Relaxed structures: Fm-3m HoS(100) on Pm-3m NdZn(100)

8 cells of HoS(100) on 9 of NdZn(100), with [010] along [010]; the film is strained by +0.4% and +0.4% in the plane and +0.1% along its normal. The learned potential PET-MAD placed the film on the substrate, for up to three pairs of terminations. DFT then relaxed up to 6 Å on each side of the interface, with the rest of the substrate held and the rest of the film rigid, and the same atoms of each slab alone.

The interface (40 Ho, 36 Nd, 40 S and 36 Zn atoms), relaxed in r2SCAN+rVV10:
152
Lattice="10.9557 0 0 0 10.9557 0 0 0 40.32" pbc="T T F"
Nd 0.004 3.644 6.863
Nd 3.655 3.644 6.863
Nd 7.307 3.644 6.863
Nd 0.004 7.296 6.863
Nd 3.655 7.296 6.863
Nd 7.307 7.296 6.863
Nd 0.004 10.948 6.863
Nd 3.655 10.948 6.863
Nd 7.307 10.948 6.863
Zn 1.831 1.821 8.602
Zn 5.483 1.821 8.602
Zn 9.134 1.821 8.602
Zn 1.831 5.473 8.602
Zn 5.483 5.473 8.602
Zn 9.134 5.473 8.602
Zn 1.831 9.125 8.602
Zn 5.483 9.125 8.602
Zn 9.134 9.125 8.602
Nd 3.651 3.65 10.587
Nd 7.303 3.65 10.587
Nd 10.954 3.65 10.587
Nd 3.651 7.302 10.587
Nd 7.303 7.302 10.587
Nd 10.954 7.302 10.587
Nd 3.651 10.954 10.587
Nd 7.303 10.954 10.587
Nd 10.954 10.954 10.587
Zn 1.826 1.826 12.461
Zn 5.478 1.826 12.461
Zn 9.13 1.826 12.461
Zn 1.826 5.478 12.461
Zn 5.478 5.478 12.461
Zn 9.13 5.478 12.461
Zn 1.826 9.13 12.461
Zn 5.478 9.13 12.461
Zn 9.13 9.13 12.461
Nd 0 0 14.287
Nd 3.652 0 14.287
Nd 7.304 0 14.287
Nd 0 3.652 14.287
Nd 3.652 3.652 14.287
Nd 7.304 3.652 14.287
Nd 0 7.304 14.287
Nd 3.652 7.304 14.287
Nd 7.304 7.304 14.287
Zn 1.823 1.742 16.123
Zn 5.415 1.89 16.141
Zn 9.195 1.888 16.142
Zn 5.549 5.475 16.116
Zn 9.054 5.475 16.117
Zn 5.415 9.068 16.141
Zn 9.195 9.07 16.141
Zn 1.822 9.21 16.123
Zn 1.826 5.478 16.278
Nd 7.304 0.001 17.39
Nd 3.737 3.553 17.907
Nd 10.864 3.56 17.909
Nd 3.744 7.397 17.904
Nd 10.857 7.392 17.907
Nd 7.3 3.884 18.297
Nd 7.299 7.067 18.307
Nd 0.227 10.951 18.317
Nd 3.418 10.951 18.323
Zn 1.831 5.485 19.208
Zn 5.786 1.52 19.277
Zn 8.817 1.523 19.279
Zn 5.789 9.433 19.274
Zn 8.814 9.43 19.276
Zn 1.821 2.226 19.884
Zn 5.062 5.473 19.877
Zn 9.524 5.473 19.88
Zn 1.821 8.708 19.882
Ho 7.298 10.949 21.426
Ho 4.561 2.729 21.742
Ho 10.034 2.729 21.75
Ho 4.56 8.21 21.732
Ho 10.035 8.21 21.739
Ho 1.82 5.471 21.995
Ho 7.297 5.471 22.054
Ho 1.82 10.947 22.057
S 7.297 2.72 22.198
S 7.297 8.223 22.198
S 4.571 10.947 22.195
S 10.025 10.947 22.196
S 1.82 2.751 22.306
S 4.54 5.471 22.304
S 10.056 5.47 22.303
S 1.82 8.19 22.307
S 4.562 2.732 24.817
S 10.038 2.732 24.817
S 4.562 8.213 24.817
S 10.038 8.213 24.817
Ho 1.822 2.7 24.947
Ho 7.3 2.739 24.891
S 1.822 5.472 24.869
Ho 4.593 5.472 24.947
S 7.3 5.473 24.859
Ho 10.006 5.472 24.946
Ho 1.822 8.243 24.948
Ho 7.3 8.207 24.891
S 1.822 10.95 24.86
Ho 4.556 10.95 24.89
S 7.3 10.95 24.852
Ho 10.044 10.95 24.89
S 1.824 2.735 27.635
Ho 4.563 2.735 27.635
S 7.302 2.735 27.635
Ho 10.041 2.735 27.635
Ho 1.824 5.474 27.635
S 4.563 5.474 27.635
Ho 7.302 5.474 27.635
S 10.041 5.474 27.635
S 1.824 8.213 27.635
Ho 4.563 8.213 27.635
S 7.302 8.213 27.635
Ho 10.041 8.213 27.635
Ho 1.824 10.952 27.635
S 4.563 10.952 27.635
Ho 7.302 10.952 27.635
S 10.041 10.952 27.635
Ho 1.823 2.735 30.421
S 4.561 2.735 30.351
Ho 7.301 2.735 30.421
S 10.039 2.735 30.351
S 1.822 5.474 30.351
Ho 4.562 5.473 30.421
S 7.3 5.474 30.351
Ho 10.04 5.473 30.421
Ho 1.823 8.212 30.421
S 4.561 8.213 30.351
Ho 7.301 8.212 30.421
S 10.039 8.213 30.351
S 1.822 10.952 30.351
Ho 4.562 10.951 30.421
S 7.3 10.952 30.351
Ho 10.04 10.951 30.421
Ho 4.561 2.736 32.982
Ho 10.038 2.736 32.982
Ho 1.821 5.475 32.982
Ho 7.299 5.475 32.982
Ho 4.561 8.214 32.982
Ho 10.038 8.214 32.982
Ho 1.821 10.953 32.982
Ho 7.299 10.953 32.982
S 1.821 2.736 33.292
S 7.299 2.736 33.292
S 4.56 5.475 33.292
S 10.038 5.475 33.292
S 1.821 8.214 33.292
S 7.299 8.214 33.292
S 4.56 10.953 33.292
S 10.038 10.953 33.292

The strained slab of Fm-3m HoS(100) alone (40 Ho and 40 S atoms), relaxed in r2SCAN+rVV10:
80
Lattice="10.9557 0 0 0 10.9557 0 0 0 25.6" pbc="T T F"
S 1.813 2.718 7.175
S 7.291 2.718 7.175
S 4.552 5.457 7.175
S 10.03 5.457 7.175
S 1.813 8.196 7.175
S 7.291 8.196 7.175
S 4.552 10.935 7.175
S 10.03 10.935 7.175
Ho 4.552 2.718 7.55
Ho 10.03 2.718 7.549
Ho 1.813 5.457 7.55
Ho 7.291 5.457 7.55
Ho 4.553 8.196 7.55
Ho 10.03 8.196 7.55
Ho 1.813 10.935 7.55
Ho 7.291 10.935 7.55
Ho 1.814 2.718 10.013
Ho 7.292 2.719 10.013
Ho 4.553 5.457 10.013
Ho 10.031 5.458 10.013
Ho 1.814 8.197 10.013
Ho 7.292 8.196 10.013
Ho 4.553 10.935 10.013
Ho 10.031 10.935 10.013
S 4.553 2.718 10.147
S 10.031 2.718 10.147
S 1.814 5.457 10.147
S 7.292 5.457 10.147
S 4.553 8.196 10.147
S 10.031 8.196 10.147
S 1.814 10.935 10.147
S 7.292 10.935 10.147
S 1.815 2.719 12.801
Ho 4.554 2.719 12.801
S 7.293 2.719 12.801
Ho 10.032 2.719 12.801
Ho 1.815 5.458 12.801
S 4.554 5.458 12.801
Ho 7.293 5.458 12.801
S 10.032 5.458 12.801
S 1.815 8.197 12.801
Ho 4.554 8.197 12.801
S 7.293 8.197 12.801
Ho 10.032 8.197 12.801
Ho 1.815 10.935 12.801
S 4.554 10.935 12.801
Ho 7.293 10.935 12.801
S 10.032 10.935 12.801
S 4.552 2.719 15.517
S 10.03 2.719 15.517
S 1.813 5.458 15.517
S 7.291 5.458 15.517
S 4.552 8.197 15.517
S 10.03 8.197 15.517
S 1.813 10.936 15.517
S 7.291 10.936 15.517
Ho 1.813 2.718 15.587
Ho 7.291 2.718 15.587
Ho 4.552 5.457 15.587
Ho 10.03 5.457 15.587
Ho 1.813 8.196 15.587
Ho 7.291 8.196 15.587
Ho 4.552 10.935 15.587
Ho 10.03 10.935 15.587
Ho 4.551 2.72 18.149
Ho 10.029 2.72 18.149
Ho 1.812 5.459 18.149
Ho 7.29 5.459 18.149
Ho 4.551 8.198 18.149
Ho 10.029 8.198 18.149
Ho 1.812 10.937 18.149
Ho 7.29 10.937 18.149
S 1.812 2.72 18.458
S 7.29 2.72 18.458
S 4.551 5.459 18.458
S 10.028 5.459 18.458
S 1.812 8.198 18.458
S 7.29 8.198 18.458
S 4.551 10.937 18.458
S 10.028 10.937 18.458

The interface (40 Ho, 36 Nd, 40 S and 36 Zn atoms), relaxed in r2SCAN+rVV10:
152
Lattice="10.9557 0 0 0 10.9557 0 0 0 40.96" pbc="T T F"
Zn 1.834 1.819 6.764
Zn 5.486 1.819 6.764
Zn 9.137 1.819 6.764
Zn 1.834 5.471 6.764
Zn 5.486 5.471 6.764
Zn 9.137 5.471 6.764
Zn 1.834 9.123 6.764
Zn 5.486 9.123 6.764
Zn 9.137 9.123 6.764
Nd 0.004 3.645 8.508
Nd 3.656 3.645 8.508
Nd 7.307 3.645 8.508
Nd 0.004 7.297 8.508
Nd 3.656 7.297 8.508
Nd 7.307 7.297 8.508
Nd 0.004 10.949 8.508
Nd 3.656 10.949 8.508
Nd 7.307 10.949 8.508
Zn 1.831 1.824 10.411
Zn 5.483 1.824 10.411
Zn 9.135 1.824 10.411
Zn 1.831 5.476 10.411
Zn 5.483 5.476 10.411
Zn 9.135 5.476 10.411
Zn 1.831 9.128 10.411
Zn 5.483 9.128 10.411
Zn 9.135 9.128 10.411
Nd 0 0 12.331
Nd 3.652 0 12.331
Nd 7.304 0 12.331
Nd 0 3.652 12.331
Nd 3.652 3.652 12.331
Nd 7.304 3.652 12.331
Nd 0 7.304 12.331
Nd 3.652 7.304 12.331
Nd 7.304 7.304 12.331
Zn 1.826 1.826 14.156
Zn 5.478 1.826 14.156
Zn 9.13 1.826 14.156
Zn 1.826 5.478 14.156
Zn 5.478 5.478 14.156
Zn 9.13 5.478 14.156
Zn 1.826 9.13 14.156
Zn 5.478 9.13 14.156
Zn 9.13 9.13 14.156
Nd 3.711 3.591 15.835
Nd 10.894 7.364 15.832
Nd 7.307 0.004 15.937
Nd 10.948 3.642 15.896
Nd 3.652 7.303 15.898
Nd 3.672 0.011 16
Nd 7.29 3.644 15.997
Nd 7.316 7.325 16
Nd 10.948 10.942 15.995
Zn 1.816 5.472 17.462
Zn 5.583 1.733 17.794
Zn 1.584 1.767 17.822
Zn 9.074 5.234 17.82
Zn 5.563 5.739 17.849
Zn 9.037 9.237 17.796
Zn 5.421 9.073 17.927
Zn 2.088 9.212 17.85
Zn 9.16 1.854 17.955
Nd 3.57 3.755 18.988
Nd 0.101 7.224 18.988
Nd 7.263 10.913 19.639
Nd 0.116 3.767 19.7
Nd 3.554 7.202 19.698
Nd 3.526 0.558 19.796
Nd 6.806 3.762 19.783
Nd 7.86 7.172 19.794
Nd 0.112 10.464 19.78
S 8.68 1.369 22.431
S 5.977 9.623 22.446
S 0.483 4.129 22.544
S 3.211 6.857 22.543
S 3.234 1.342 22.584
Ho 3.249 4.091 22.591
S 6 4.11 22.573
Ho 0.445 6.895 22.592
S 8.651 6.879 22.582
S 0.465 9.646 22.571
Ho 0.494 1.41 22.717
Ho 5.956 1.389 22.714
Ho 8.72 4.139 22.717
Ho 5.931 6.855 22.713
Ho 3.209 9.576 22.713
Ho 8.7 9.601 22.713
Ho 3.201 1.365 25.303
Ho 8.714 1.404 25.262
Ho 0.463 4.109 25.287
S 3.219 4.125 25.306
Ho 5.98 4.141 25.3
Ho 8.675 6.847 25.303
S 0.479 6.865 25.307
Ho 3.233 6.88 25.286
Ho 0.495 9.626 25.299
Ho 5.941 9.587 25.262
S 0.479 1.388 25.369
S 5.959 1.385 25.371
S 8.697 4.125 25.369
S 5.956 6.864 25.367
S 3.218 9.602 25.367
S 8.694 9.605 25.371
Ho 0.479 1.387 28.049
S 3.218 1.387 28.049
Ho 5.957 1.387 28.049
S 8.695 1.387 28.049
S 0.479 4.126 28.049
Ho 3.218 4.126 28.049
S 5.957 4.126 28.049
Ho 8.695 4.126 28.049
Ho 0.479 6.865 28.049
S 3.218 6.865 28.049
Ho 5.957 6.865 28.049
S 8.695 6.865 28.049
S 0.479 9.604 28.049
Ho 3.218 9.604 28.049
S 5.957 9.604 28.049
Ho 8.695 9.604 28.049
S 0.477 1.387 30.765
Ho 3.216 1.386 30.835
S 5.955 1.387 30.765
Ho 8.694 1.386 30.835
Ho 0.477 4.125 30.835
S 3.216 4.126 30.765
Ho 5.955 4.125 30.835
S 8.694 4.126 30.765
S 0.477 6.865 30.765
Ho 3.216 6.864 30.835
S 5.955 6.865 30.765
Ho 8.694 6.864 30.835
Ho 0.477 9.603 30.835
S 3.216 9.604 30.765
Ho 5.955 9.603 30.835
S 8.694 9.604 30.765
Ho 0.476 1.388 33.397
Ho 5.954 1.388 33.397
Ho 3.215 4.127 33.397
Ho 8.693 4.127 33.397
Ho 0.476 6.866 33.397
Ho 5.954 6.866 33.397
Ho 3.215 9.605 33.397
Ho 8.693 9.605 33.397
S 3.215 1.388 33.707
S 8.692 1.388 33.707
S 0.476 4.127 33.707
S 5.953 4.127 33.707
S 3.215 6.866 33.707
S 8.692 6.866 33.707
S 0.476 9.605 33.707
S 5.953 9.605 33.707
